Relaxed structures from a DFT study of the reaction B-N + HF → B-F + H-N of one molecule with one B-N bond in amorphous sp²-bonded BN

They can include metastable forms, forms that only their symmetry keeps from distorting, and reference structures, such as a clean host or a free molecule. Many lattices were held, and may come from another functional. Learned potentials proposed many of the starting structures, and made any amorphous part.

A cell of the film with the gas or its products, at a minimum along the reaction's path (66 B, 1 F, 1 H and 66 N atoms), relaxed in r2SCAN+rVV10:
134
Lattice="10.9926 0.2315 -0.1493 0.2331 10.9581 -0.2662 -0.1488 -0.2657 10.8609" pbc="T T T"
N 10.681 7.443 -0.044
B 9.33 7.906 0.01
B 8.075 1.865 0.153
N 8.081 7.146 0.165
B 8.873 10.507 0.304
B 0.123 5.808 0.423
N 3.771 8.863 0.647
B 3.01 3.275 0.712
B 5.18 8.601 0.672
B 3.002 0.859 0.806
N 3.858 2.08 0.824
N 7.767 4.629 0.757
B 7.986 6.039 1.095
N 7.834 2.192 1.514
N 3.264 4.381 1.586
B 6.684 10.505 1.614
N 8.126 10.723 1.568
B 4.993 2.021 1.741
N 0.869 5.588 1.668
N 6.091 9.126 1.727
B 3.106 9.608 1.704
B 7.873 3.581 1.814
B 2.336 5.48 1.821
N 3.079 0.072 2.013
N 5.517 0.645 1.973
N 2.888 6.662 2.41
B 8.09 1.114 2.459
B 4.454 4.3 2.456
N 8.339 6.281 2.493
N 2.293 9.041 2.703
B 4.256 0.491 2.756
N 5.11 3.033 2.79
B 1.948 7.679 2.819
B 4.228 6.715 2.888
B 9.078 5.118 3.007
N 4.959 5.496 3.02
B 0.315 6.064 3.019
B 6.098 8.512 3.015
N 8.431 3.857 3.1
N 10.405 5.317 3.453
N 4.843 7.892 3.481
H 8.666 9.046 3.475
B 7.585 6.842 3.568
N 0.814 7.267 3.629
F 9.585 9.448 3.579
N 8.53 1.417 3.811
N 7.343 8.329 3.838
B 8.985 2.812 3.926
B 2.288 9.694 3.989
N 4.389 1.119 4.072
B 5.058 2.413 4.166
B 5.515 5.561 4.377
N 3.665 9.942 4.49
N 6.846 5.951 4.583
B 4.195 8.537 4.601
B 10.414 4.677 4.756
B 0.53 8.211 4.752
N 1.077 9.552 4.755
N 10.012 3.248 4.864
B 4.399 0.013 4.955
B 8.932 0.643 5.026
B 7.667 8.196 5.301
N 10.336 0.853 5.497
N 5.381 2.989 5.493
N 4.552 5.352 5.5
N 8.633 7.103 5.532
B 0.678 10.658 5.641
B 10.694 2.262 5.673
B 7.752 5.924 5.676
N 5.693 10.892 5.703
B 10.01 6.93 5.794
N 4.045 7.848 5.83
N 8.284 10.964 5.755
N 10.443 5.524 5.904
N 10.972 8.013 5.893
B 6.966 10.286 5.872
B 4.518 4.04 6.063
B 3.863 6.418 6.162
N 7.023 8.881 6.369
N 0.762 2.441 6.747
N 8.089 5.01 6.71
B 5.815 2.345 6.77
B 9.521 4.845 6.818
N 1.389 0.017 6.948
B 4.398 8.665 6.969
B 8.802 10.925 7.145
B 4.592 0.168 7.18
N 3.67 3.746 7.235
B 2.485 9.897 7.194
N 2.946 6.15 7.277
B 0.583 8.077 7.307
N 3.941 10.037 7.284
B 1.527 1.373 7.366
N 1.963 8.568 7.438
N 4.765 1.554 7.544
N 6.956 2.839 7.564
B 0.539 3.605 7.63
B 2.74 4.754 7.705
B 6.629 8.237 7.668
B 3.625 2.392 7.816
B 7.616 4.136 7.761
N 10.138 4.062 7.827
N 5.253 7.963 7.927
N 9.083 9.693 7.877
B 2.657 7.403 8.021
N 8.735 1.11 8.301
N 2.47 1.727 8.422
N 1.513 4.348 8.416
B 10.414 9.602 8.449
N 10.884 8.171 8.479
B 7.695 2.068 8.592
N 7.479 7.963 8.791
B 8.519 8.905 8.968
N 10.997 10.757 9.049
N 8.186 4.563 9.102
B 9.684 4.569 9.097
B 4.717 7.639 9.227
N 3.268 7.547 9.329
B 9.482 0.534 9.464
B 2.073 1.691 9.785
B 1.106 3.993 9.787
N 7.469 2.452 9.975
B 0.306 7.905 10.046
B 1.193 10.288 10.042
N 10.755 4.743 10.107
B 6.979 7.432 10.094
B 7.662 3.855 10.259
N 5.573 7.609 10.391
B 2.74 8.315 10.433
N 8.993 9.03 10.394
N 1.9 2.993 10.512
N 1.367 8.874 10.458
N 1.887 0.437 10.593
N 8.813 0.507 10.722

A cell of the film after the reaction (66 B, 1 F, 1 H and 66 N atoms), relaxed in r2SCAN+rVV10:
134
Lattice="10.9926 0.2315 -0.1493 0.2331 10.9581 -0.2662 -0.1488 -0.2657 10.8609" pbc="T T T"
N 8.955 0.806 -0.124
N 10.682 7.481 -0.052
B 9.329 7.939 0.015
B 8.071 1.895 0.182
N 8.079 7.188 0.204
B 8.868 10.529 0.289
B 0.121 5.839 0.407
B 5.148 8.725 0.558
N 3.731 8.872 0.602
B 2.999 3.29 0.709
B 3.053 0.875 0.815
N 3.864 2.117 0.81
N 7.781 4.65 0.784
B 8.042 6.054 1.116
N 7.852 2.206 1.543
B 6.668 10.592 1.548
N 3.231 4.369 1.626
N 0.848 5.578 1.648
N 5.939 9.314 1.629
N 8.135 10.715 1.577
B 3.108 9.619 1.693
B 4.951 2.07 1.777
B 7.884 3.596 1.837
B 2.315 5.478 1.811
N 5.583 0.772 1.943
N 3.19 0.076 2.032
N 2.867 6.667 2.37
B 8.058 1.11 2.482
N 8.475 6.242 2.501
B 4.387 4.284 2.551
N 2.206 9.066 2.637
H 7.995 8.699 2.736
B 4.386 0.44 2.786
B 1.909 7.688 2.754
B 5.995 8.511 2.814
N 4.979 2.989 2.905
B 4.203 6.706 2.867
B 9.146 5.069 3.027
B 0.329 6.009 3.016
N 8.423 3.849 3.137
N 4.934 5.49 3.072
N 7.296 8.239 3.324
N 4.775 7.931 3.382
N 10.485 5.207 3.47
B 7.585 6.843 3.475
N 0.795 7.24 3.59
N 8.424 1.394 3.859
B 8.93 2.774 3.949
B 2.181 9.681 3.953
N 4.646 0.911 4.178
B 5.104 2.324 4.247
B 5.57 5.612 4.405
B 4.133 8.503 4.541
N 3.529 9.906 4.479
N 6.899 6.054 4.577
B 10.47 4.537 4.746
N 0.953 9.521 4.728
B 0.578 8.118 4.774
F 9.21 9.211 4.813
B 4.591 10.782 4.786
N 9.983 3.154 4.859
B 8.76 0.683 5.128
N 5.424 2.987 5.512
N 10.186 0.792 5.586
N 4.648 5.392 5.553
N 8.852 7.004 5.574
B 8.457 8.373 5.587
B 10.623 2.191 5.713
B 7.819 5.965 5.672
B 0.557 10.603 5.665
B 10.21 6.712 5.797
N 4.076 7.893 5.805
N 10.562 5.313 5.934
B 6.942 10.15 5.944
N 5.48 10.289 5.944
N 7.784 0.211 6.149
B 4.559 4.068 6.064
N 0.151 7.568 6.051
B 3.938 6.48 6.192
N 7.323 8.807 6.316
N 0.714 2.397 6.743
N 8.108 4.987 6.685
B 5.837 2.381 6.802
B 9.526 4.734 6.817
B 4.575 8.952 6.788
N 1.279 -0.017 6.958
N 3.663 3.745 7.19
B 2.385 9.896 7.241
B 4.477 0.147 7.272
N 3.008 6.168 7.287
B 0.59 8.023 7.323
B 1.476 1.34 7.361
N 1.925 8.554 7.42
N 3.781 10.117 7.41
B 8.478 0.086 7.476
N 4.772 1.532 7.46
N 6.917 2.899 7.63
B 0.519 3.6 7.601
B 6.78 8.22 7.576
B 3.61 2.383 7.742
B 2.746 4.774 7.673
B 7.603 4.186 7.787
N 5.392 8.226 7.812
N 9.105 9.782 7.849
N 10.115 3.991 7.87
B 2.719 7.464 7.959
N 8.723 1.198 8.352
N 2.466 1.718 8.381
N 1.504 4.356 8.367
B 10.429 9.691 8.423
N 10.835 8.238 8.472
B 7.667 2.132 8.649
N 7.602 7.885 8.722
B 8.587 8.887 8.922
N 8.175 4.606 9.121
B 9.681 4.574 9.109
B 4.814 7.871 9.087
N 11.003 10.827 9.066
N 3.377 7.716 9.216
B 9.49 0.601 9.49
B 1.115 4.013 9.748
B 2.102 1.704 9.764
N 7.443 2.494 10.024
B 0.294 7.944 10.027
B 1.209 10.321 10.037
N 10.77 4.784 10.082
B 7.026 7.485 10.055
B 7.653 3.896 10.287
N 5.635 7.798 10.285
B 2.757 8.365 10.348
N 1.371 8.894 10.401
N 8.977 9.059 10.376
N 1.918 3.018 10.476
N 1.927 0.453 10.602

A cell of the film with the gas or its products, at a minimum along the reaction's path (66 B, 1 F, 1 H and 66 N atoms), relaxed in r2SCAN+rVV10:
134
Lattice="10.9926 0.2315 -0.1493 0.2331 10.9581 -0.2662 -0.1488 -0.2657 10.8609" pbc="T T T"
N 8.996 0.764 -0.117
N 10.675 7.415 -0.031
B 9.32 7.877 -0.036
B 8.069 1.836 0.141
N 8.063 7.122 0.062
B 8.894 10.493 0.313
B 0.132 5.776 0.436
N 7.714 4.61 0.703
B 5.207 8.591 0.652
N 3.788 8.832 0.703
B 3.059 3.23 0.752
B 3.027 0.829 0.92
N 3.891 2.018 0.932
B 7.936 6.027 1.014
N 7.77 2.175 1.491
N 3.283 4.352 1.618
N 8.151 10.717 1.585
N 0.894 5.596 1.686
N 6.195 9.055 1.655
B 3.049 9.597 1.713
B 6.715 10.454 1.685
B 7.823 3.574 1.769
B 4.971 1.907 1.912
B 2.359 5.459 1.862
N 3.084 0.034 2.126
N 5.514 0.531 2.258
N 8.268 6.288 2.414
B 8.063 1.126 2.454
B 4.473 4.251 2.485
N 2.921 6.629 2.48
N 2.079 9.028 2.6
N 5.121 3.003 2.849
F 0.388 0.013 2.906
B 9.025 5.147 2.942
B 4.279 6.634 2.885
B 1.977 7.649 2.885
B 6.199 8.453 2.932
N 8.414 3.873 3.032
B 0.32 6.058 3.027
B 4.246 0.266 3.064
N 4.996 5.424 3.054
B 1.125 9.897 3.255
N 10.33 5.392 3.429
N 4.939 7.81 3.358
B 7.582 6.847 3.535
N 0.865 7.204 3.715
N 8.51 1.466 3.799
B 8.974 2.861 3.882
N 7.358 8.3 3.855
B 5.014 2.525 4.248
N 4.421 10.011 4.248
N 4.326 1.259 4.271
B 5.574 5.532 4.402
H 3.426 10.224 4.403
B 4.457 8.52 4.468
N 6.908 5.937 4.582
N 0.744 9.56 4.603
B 10.363 4.751 4.728
N 9.995 3.325 4.814
B 0.562 8.144 4.822
B 8.968 0.751 5.008
B 4.806 0.265 5.106
B 7.677 8.274 5.269
N 10.363 0.986 5.425
N 4.599 5.406 5.538
B 0.597 10.714 5.54
B 10.723 2.376 5.611
N 5.388 3.053 5.566
B 7.765 5.964 5.715
N 8.609 7.187 5.669
N 4.056 7.924 5.698
N 8.457 10.959 5.736
N 10.414 5.553 5.899
B 9.99 6.962 5.87
N 11.023 7.986 5.968
B 7.116 10.425 5.953
B 4.559 4.098 6.141
B 3.858 6.488 6.103
N 5.775 0.426 6.213
N 6.946 9.03 6.309
B 5.839 2.155 6.72
N 0.793 2.516 6.691
N 8.087 4.993 6.708
N 1.376 0.036 6.805
B 9.514 4.844 6.817
B 4.426 8.737 6.837
B 2.498 9.954 7.077
N 3.979 10.127 7.074
B 8.95 10.922 7.146
N 2.939 6.238 7.238
B 4.6 0.323 7.281
B 1.499 1.4 7.296
N 3.649 3.831 7.277
B 0.632 8.091 7.351
N 2.012 8.646 7.403
N 7.037 2.738 7.513
B 0.567 3.658 7.622
B 6.587 8.353 7.627
N 4.682 1.677 7.666
B 7.624 4.053 7.723
B 2.734 4.843 7.71
N 10.167 4.078 7.818
B 3.543 2.489 7.865
N 5.214 8.052 7.868
N 9.173 9.668 7.852
B 2.679 7.469 8.002
N 8.85 1.09 8.316
N 2.378 1.73 8.411
N 1.523 4.404 8.439
N 10.961 8.162 8.522
B 10.479 9.587 8.488
B 7.771 2.028 8.563
N 7.449 8.057 8.736
B 8.542 8.933 8.939
N 8.208 4.496 9.079
B 9.698 4.531 9.1
N 11.053 10.744 9.094
B 4.698 7.7 9.177
N 3.261 7.585 9.326
B 9.552 0.535 9.504
B 2.074 1.655 9.808
B 1.146 3.978 9.806
N 7.481 2.398 9.943
B 6.965 7.465 10.023
N 10.772 4.697 10.132
B 0.334 7.888 10.097
B 1.239 10.271 10.101
B 7.65 3.807 10.219
N 5.563 7.644 10.327
N 9.007 9.019 10.378
N 1.966 2.97 10.523
B 2.756 8.299 10.476
N 1.387 8.857 10.523
N 1.943 0.409 10.651

A cell of the film after the reaction (66 B, 1 F, 1 H and 66 N atoms), relaxed in r2SCAN+rVV10:
134
Lattice="10.9926 0.2315 -0.1493 0.2331 10.9581 -0.2662 -0.1488 -0.2657 10.8609" pbc="T T T"
N 10.691 7.426 -0.041
B 9.35 7.905 -0.019
B 8.188 1.867 0.13
N 8.089 7.164 0.115
B 11.091 6.014 0.268
B 8.986 10.52 0.294
B 2.996 3.289 0.706
N 7.773 4.632 0.714
B 5.214 8.666 0.682
N 3.789 8.86 0.701
B 3.077 0.872 0.835
N 3.883 2.116 0.788
B 7.961 6.051 1.049
N 7.956 2.21 1.484
N 3.242 4.398 1.583
B 6.801 10.551 1.558
N 8.256 10.731 1.572
B 5.042 2.071 1.674
N 0.856 5.591 1.669
N 6.136 9.211 1.721
B 3.108 9.654 1.709
N 5.664 0.726 1.808
B 7.911 3.597 1.778
B 2.32 5.508 1.823
N 3.267 0.083 2.053
B 8.177 1.142 2.44
N 2.881 6.698 2.405
B 4.416 4.295 2.466
N 8.251 6.307 2.457
N 2.114 9.13 2.597
B 4.512 0.475 2.703
N 5.102 3.039 2.768
B 1.952 7.729 2.828
B 4.225 6.696 2.874
B 9.019 5.174 2.991
B 0.305 6.081 3.003
B 6.119 8.555 2.995
F 0.732 0.279 3.146
N 8.409 3.897 3.084
N 4.913 5.468 3.067
B 1.242 10.01 3.34
N 10.337 5.409 3.445
N 4.856 7.881 3.387
B 7.523 6.869 3.552
N 0.836 7.264 3.642
N 8.539 1.468 3.808
H 3.749 10.089 3.783
B 8.993 2.869 3.903
N 7.294 8.322 3.879
N 4.8 1.032 4.038
B 5.168 2.427 4.145
B 5.514 5.522 4.408
N 6.836 5.951 4.584
B 4.429 8.455 4.625
N 0.739 9.572 4.607
N 4.367 9.902 4.565
B 10.384 4.747 4.737
N 10.029 3.315 4.818
B 0.532 8.161 4.785
B 8.965 0.736 5.021
B 4.892 0.099 5.066
B 7.65 8.262 5.284
N 10.35 0.963 5.465
N 5.314 2.922 5.52
N 4.569 5.309 5.545
B 10.724 2.349 5.626
N 8.581 7.157 5.64
B 0.597 10.696 5.575
B 7.724 5.942 5.699
N 8.438 10.94 5.731
N 4.103 7.797 5.823
N 10.391 5.54 5.912
B 9.965 6.945 5.852
N 11.002 7.968 5.929
B 7.109 10.394 5.993
B 4.508 3.989 6.102
B 3.876 6.385 6.182
N 5.746 0.361 6.284
N 6.96 9 6.355
B 5.795 2.052 6.706
N 0.779 2.473 6.716
N 8.049 4.948 6.666
N 1.385 -0.007 6.835
B 9.477 4.81 6.797
B 4.437 8.658 6.942
B 2.506 9.894 7.103
B 8.951 10.909 7.132
N 3.977 10.041 7.21
B 4.585 0.244 7.337
B 1.486 1.355 7.327
N 3.602 3.75 7.25
N 2.951 6.159 7.303
B 0.633 8.041 7.316
N 2.01 8.572 7.397
N 6.996 2.704 7.513
B 0.529 3.615 7.631
N 4.645 1.616 7.679
B 7.569 4.033 7.704
B 2.71 4.769 7.724
B 6.618 8.322 7.673
N 10.121 4.044 7.809
N 9.191 9.656 7.833
B 3.513 2.431 7.869
N 5.263 7.986 7.938
B 2.688 7.416 8.032
N 8.854 1.081 8.294
N 2.352 1.704 8.442
N 1.481 4.365 8.439
B 10.504 9.571 8.447
N 10.962 8.136 8.494
B 7.774 2.022 8.553
N 7.483 8.065 8.783
B 8.579 8.938 8.946
N 11.088 10.73 9.041
N 8.149 4.532 9.052
B 9.642 4.547 9.071
B 4.73 7.677 9.239
N 3.287 7.566 9.351
B 9.597 0.536 9.459
B 2.02 1.668 9.821
B 1.064 3.981 9.799
N 7.545 2.414 9.944
N 10.704 4.718 10.11
B 6.993 7.5 10.077
B 0.342 7.879 10.066
B 1.245 10.26 10.083
B 7.669 3.829 10.22
N 5.593 7.682 10.396
N 9.061 9.04 10.373
N 1.858 2.981 10.531
B 2.762 8.296 10.479
N 1.393 8.848 10.498
N 1.918 0.417 10.664
N 8.943 0.517 10.721

A cell of the film after the reaction (66 B, 1 F, 1 H and 66 N atoms), relaxed in r2SCAN+rVV10:
134
Lattice="10.9552 0.1116 -0.0539 0.1115 10.958 -0.0725 -0.0525 -0.0723 10.4392" pbc="T T T"
B 2.268 9.918 -0.022
B 9.719 10.375 0.04
N 8.104 5.574 0.19
B 8.708 6.977 0.241
N 9.961 0.857 0.313
B 3.936 1.91 0.314
F 1.983 4.19 0.264
B 4.79 6.764 0.252
B 5.764 0.153 0.438
N 3.318 6.966 0.364
N 10.173 7.144 0.506
B 0.399 0.633 0.615
N 6.676 3.519 0.613
B 6.768 5.051 0.621
N 5.59 5.865 1.099
B 10.901 8.229 1.112
N 10.177 9.542 1.208
N 7.723 1.313 1.341
B 9.177 1.291 1.423
N 2.671 10.076 1.357
B 2.527 6.97 1.518
N 3.292 1.655 1.6
B 7.38 2.759 1.614
N 1.335 7.957 1.617
B 2.372 0.577 1.748
N 5.919 10.906 1.847
N 0.961 0.95 1.882
B 7.24 0.139 2.06
B 1.872 9.244 2.206
B 5.099 5.793 2.545
B 9.606 9.726 2.53
N 3.163 6.247 2.635
N 9.685 1.536 2.747
B 3.142 2.536 2.745
N 8.179 10.113 2.671
B 3.198 4.779 2.837
B 0.153 1.476 2.917
N 7.934 3.228 2.878
N 2.241 3.72 2.9
N 4.581 4.483 3.026
B 5.315 10.281 2.991
B 7.427 9.057 3.325
N 5.771 6.739 3.489
B 8.631 2.156 3.602
N 6.027 9.179 3.558
N 1.746 9.614 3.623
N 8.07 7.832 3.735
N 10.255 9.064 3.693
N 4.089 10.726 3.737
B 7.193 6.653 3.761
B 2.892 7.066 3.829
B 5.195 8.029 3.756
N 4.018 2.31 3.885
B 4.941 3.433 3.911
B 1.191 3.535 3.851
B 7.311 4.095 3.874
B 9.51 7.866 3.985
N 3.767 8.23 4.025
B 3.21 9.588 3.963
N 0.679 2.177 4.061
N 7.817 5.412 4.153
B 4.432 1.054 4.373
N 10.116 6.618 4.437
B 0.613 9.157 4.384
B 0.507 6.012 4.462
N 6.224 3.364 4.552
N 1.728 6.842 4.557
N 0.616 4.573 4.69
N 8.097 1.772 4.941
B 6.632 2.059 5
B 8.925 5.874 4.996
N 5.582 1.08 5.34
B 0.127 1.865 5.317
N 10.268 0.833 5.689
B 1.655 7.58 5.83
N 0.831 8.762 5.811
B 8.848 1.034 5.966
B 0.349 4.171 6.037
N 0.427 2.797 6.35
N 8.816 6.013 6.395
B 5.191 1.107 6.735
H 2.531 4.039 6.679
B 10.833 0.291 6.895
B 10.818 8.853 6.875
N 3.374 4.526 6.964
B 10.154 6.308 6.962
N 2.14 6.92 7.032
B 3.319 5.984 7.118
N 0.037 4.999 7.176
N 8.329 0.659 7.339
N 4.294 2.135 7.322
B 4.488 3.635 7.265
N 10.314 10.058 7.379
B 8.017 5.684 7.542
N 4.564 6.564 7.481
N 10.659 7.512 7.454
B 0.759 2.322 7.628
N 5.78 4.291 7.596
N 5.905 0.278 7.723
B 5.736 5.748 7.662
N 0.791 0.908 7.759
B 7.077 1.113 8.004
B 1.061 6.96 7.992
N 4.689 9.151 7.95
B 9.113 10.557 8.036
N 6.954 6.516 8.053
B 7.009 3.673 8.197
N 8.208 4.429 8.322
B 4.782 7.764 8.316
N 3.029 0.158 8.448
B 3.574 1.547 8.43
B 5.705 10.132 8.439
B 0.119 4.416 8.471
B 3.468 9.708 8.481
N 0.962 3.259 8.703
B 1.594 0.309 8.771
N 6.911 2.332 8.759
B 6.721 7.174 9.325
N 1.212 6.712 9.404
N 2.608 8.894 9.369
N 8.812 9.977 9.373
N 10.294 5.135 9.488
N 3.137 2.378 9.612
B 8.876 4.866 9.576
N 5.328 7.385 9.612
B 1.994 3.228 9.689
B 2.387 7.506 9.819
N 6.332 10.053 9.824
B 7.606 9.286 9.857
B 6.216 2.381 10.033
B 10.926 6.31 10.022
N 1.293 10.862 9.983
N 7.725 7.862 10.168
N 5.202 1.379 10.395

A cell of the film with the gas or its products, at a minimum along the reaction's path (66 B, 1 F, 1 H and 66 N atoms), relaxed in r2SCAN+rVV10:
134
Lattice="10.9552 0.1116 -0.0539 0.1115 10.958 -0.0725 -0.0525 -0.0723 10.4392" pbc="T T T"
B 2.315 9.889 -0.033
N 8.06 5.53 0.135
B 9.7 10.285 0.06
N 10.009 0.788 0.202
B 3.86 1.899 0.166
B 4.74 6.711 0.244
B 8.642 6.938 0.22
B 5.749 0.124 0.364
N 3.27 6.909 0.385
N 10.093 7.13 0.54
B 0.481 0.601 0.587
N 6.595 3.477 0.562
B 6.744 4.989 0.553
F 9.491 2.953 0.733
N 5.59 5.827 1.076
B 10.841 8.215 1.136
N 7.743 1.314 1.233
N 10.153 9.549 1.241
B 9.219 1.63 1.26
N 2.682 10.022 1.353
N 3.25 1.633 1.473
B 2.419 6.918 1.526
B 7.319 2.72 1.563
N 1.274 7.962 1.604
B 2.376 0.527 1.71
N 5.965 10.892 1.768
N 0.946 0.872 1.881
B 7.292 0.147 1.988
B 1.858 9.211 2.203
B 5.273 5.693 2.523
B 3.149 2.496 2.635
B 9.624 9.786 2.586
N 9.672 1.486 2.722
N 2.863 6.18 2.655
N 8.193 10.139 2.682
N 7.85 3.148 2.85
N 2.246 3.663 2.798
B 3.165 4.772 2.788
B 0.124 1.425 2.918
B 5.346 10.24 2.893
N 4.565 4.511 3.015
B 7.453 9.041 3.276
N 5.847 6.68 3.443
N 6.04 9.115 3.438
B 8.622 2.104 3.56
N 1.784 9.562 3.632
N 4.123 10.678 3.647
B 7.274 6.626 3.711
N 8.121 7.825 3.703
B 5.22 7.964 3.671
N 10.287 9.098 3.748
N 4.054 2.27 3.76
B 1.207 3.498 3.792
B 2.854 7.023 3.848
B 4.936 3.421 3.868
B 7.316 4.058 3.852
B 3.262 9.528 3.911
N 0.683 2.146 4.047
B 9.556 7.878 3.998
N 3.8 8.162 3.952
N 7.889 5.37 4.084
B 4.463 1.016 4.268
N 10.165 6.623 4.449
B 0.669 9.139 4.434
N 6.207 3.367 4.547
B 0.563 6.007 4.495
N 0.67 4.554 4.641
N 1.791 6.808 4.713
N 8.109 1.762 4.938
B 6.637 2.05 4.962
B 8.962 5.849 4.961
N 5.602 1.036 5.243
B 0.127 1.871 5.315
N 10.287 0.831 5.713
N 0.908 8.747 5.875
B 8.86 1.014 5.958
B 0.398 4.183 5.998
B 1.726 7.547 5.964
N 0.389 2.816 6.344
N 8.808 6.011 6.356
B 5.235 1.058 6.641
B 10.862 0.319 6.926
B 10.143 6.339 6.909
B 10.864 8.861 6.912
N 0.05 5.051 7.108
N 2.139 6.859 7.201
N 8.339 0.6 7.334
N 4.373 2.084 7.254
B 3.232 5.826 7.433
N 4.534 6.439 7.401
N 10.374 10.071 7.42
B 4.491 3.554 7.474
B 8.01 5.65 7.496
N 10.624 7.529 7.479
N 5.913 0.198 7.632
B 0.717 2.387 7.646
N 5.799 4.223 7.552
B 5.729 5.674 7.603
N 0.795 0.974 7.803
N 3.245 4.349 7.798
N 4.672 9.059 7.882
B 7.07 1.045 7.968
N 6.927 6.468 7.999
B 9.127 10.505 8.027
B 7.027 3.607 8.141
B 0.992 6.94 8.065
B 4.75 7.663 8.238
N 8.21 4.385 8.265
N 3.062 0.097 8.375
B 3.678 1.456 8.357
B 0.121 4.496 8.41
B 3.465 9.637 8.435
B 5.693 10.055 8.353
N 6.92 2.267 8.721
N 0.985 3.374 8.7
B 2.432 3.476 8.717
B 1.666 0.359 8.758
B 6.667 7.108 9.278
N 3.163 2.388 9.406
N 10.247 5.174 9.425
N 2.616 8.855 9.366
N 8.81 9.924 9.376
B 8.855 4.828 9.533
N 1.144 6.708 9.474
N 5.263 7.284 9.558
N 6.31 10.012 9.748
H 9.772 1.198 9.755
B 2.356 7.48 9.846
B 7.571 9.235 9.815
B 6.192 2.327 9.986
N 1.401 10.889 9.974
B 10.852 6.309 10.051
N 7.666 7.814 10.118
N 5.141 1.322 10.285

A cell of the film after the reaction (66 B, 1 F, 1 H and 66 N atoms), relaxed in r2SCAN+rVV10:
134
Lattice="10.9552 0.1116 -0.0539 0.1115 10.958 -0.0725 -0.0525 -0.0723 10.4392" pbc="T T T"
B 2.187 9.976 -0.058
B 3.857 1.907 0.146
N 8.093 5.529 0.128
B 9.74 10.262 0.108
F 0.477 2.408 0.242
B 4.746 6.733 0.236
B 8.658 6.942 0.22
N 9.922 0.787 0.347
B 5.731 0.12 0.359
N 3.284 6.963 0.391
B 0.479 1.039 0.546
N 10.102 7.116 0.538
N 6.702 3.459 0.598
B 6.782 4.988 0.555
N 5.6 5.804 1.04
B 10.838 8.189 1.156
N 10.137 9.51 1.284
N 2.606 10.027 1.323
N 7.716 1.259 1.354
N 3.195 1.621 1.411
B 9.142 1.189 1.541
B 2.412 6.914 1.518
B 7.4 2.711 1.614
N 1.265 7.944 1.603
B 2.308 0.522 1.688
N 5.902 10.818 1.758
B 7.203 0.069 2.048
N 0.931 0.838 1.979
B 1.818 9.214 2.185
B 5.256 5.642 2.483
B 3.091 2.454 2.592
N 2.801 6.136 2.64
B 9.586 9.733 2.619
N 8.138 10.077 2.71
N 9.66 1.371 2.831
N 2.2 3.621 2.796
B 3.116 4.729 2.753
N 7.985 3.162 2.878
N 4.524 4.462 2.933
B 5.285 10.175 2.892
B 0.159 1.36 2.99
B 7.4 8.982 3.298
N 5.807 6.618 3.431
N 5.989 9.054 3.437
B 8.621 2.076 3.643
N 1.751 9.527 3.626
N 4.085 10.628 3.647
N 4.02 2.224 3.704
B 7.228 6.586 3.742
N 8.075 7.784 3.735
B 5.17 7.902 3.657
B 4.906 3.371 3.779
B 1.166 3.483 3.796
B 7.332 4.039 3.848
B 2.808 6.981 3.832
N 10.243 9.079 3.784
N 3.757 8.113 3.928
B 3.218 9.483 3.903
B 9.516 7.857 4.024
N 0.628 2.152 4.098
N 7.853 5.349 4.141
B 4.418 0.979 4.237
N 6.187 3.316 4.439
B 0.645 9.126 4.439
B 0.54 6.005 4.49
N 10.14 6.612 4.452
N 0.632 4.555 4.615
N 1.762 6.795 4.722
B 6.592 2.019 4.93
N 8.063 1.735 4.977
B 8.947 5.85 4.981
N 5.559 1.012 5.212
B 0.022 1.899 5.342
N 10.242 0.824 5.734
N 0.907 8.76 5.878
B 8.825 0.987 6.005
B 0.312 4.22 5.969
B 1.723 7.559 5.962
N 0.186 2.873 6.349
N 8.795 6.071 6.366
B 5.216 1.07 6.616
B 10.876 0.361 6.942
B 10.138 6.412 6.898
B 10.89 8.904 6.938
N 0.044 5.133 7.061
N 4.382 2.123 7.214
N 2.161 6.893 7.203
N 8.329 0.584 7.382
B 4.525 3.591 7.431
B 3.266 5.867 7.416
N 4.569 6.484 7.386
N 5.837 4.252 7.506
B 8.019 5.684 7.505
N 10.635 7.577 7.504
N 10.421 10.115 7.465
N 5.891 0.226 7.619
B 0.68 2.456 7.611
B 5.756 5.707 7.588
N 0.827 1.05 7.757
N 3.304 4.397 7.767
N 4.648 9.095 7.905
B 7.053 1.047 7.982
N 6.944 6.493 8.024
B 7.045 3.626 8.122
B 1.012 6.971 8.067
B 9.164 10.515 8.073
B 4.753 7.699 8.242
B 3.671 1.498 8.31
N 8.225 4.404 8.25
B 5.685 10.08 8.345
N 3.062 0.147 8.363
B 0.159 4.569 8.353
B 3.433 9.685 8.446
N 1.058 3.478 8.562
N 6.922 2.289 8.727
B 2.482 3.525 8.668
B 1.67 0.46 8.764
B 6.672 7.138 9.29
N 3.195 2.425 9.371
N 10.276 5.185 9.398
N 2.543 8.927 9.355
N 8.857 9.913 9.405
B 8.883 4.857 9.5
N 1.161 6.727 9.478
N 5.27 7.321 9.561
N 6.341 10.044 9.727
B 7.598 9.248 9.825
B 2.348 7.546 9.86
N 1.243 0.078 10.047
H 9.472 1.229 9.992
B 6.212 2.342 9.997
B 10.874 6.317 10.043
N 7.672 7.826 10.144
N 5.171 1.355 10.33
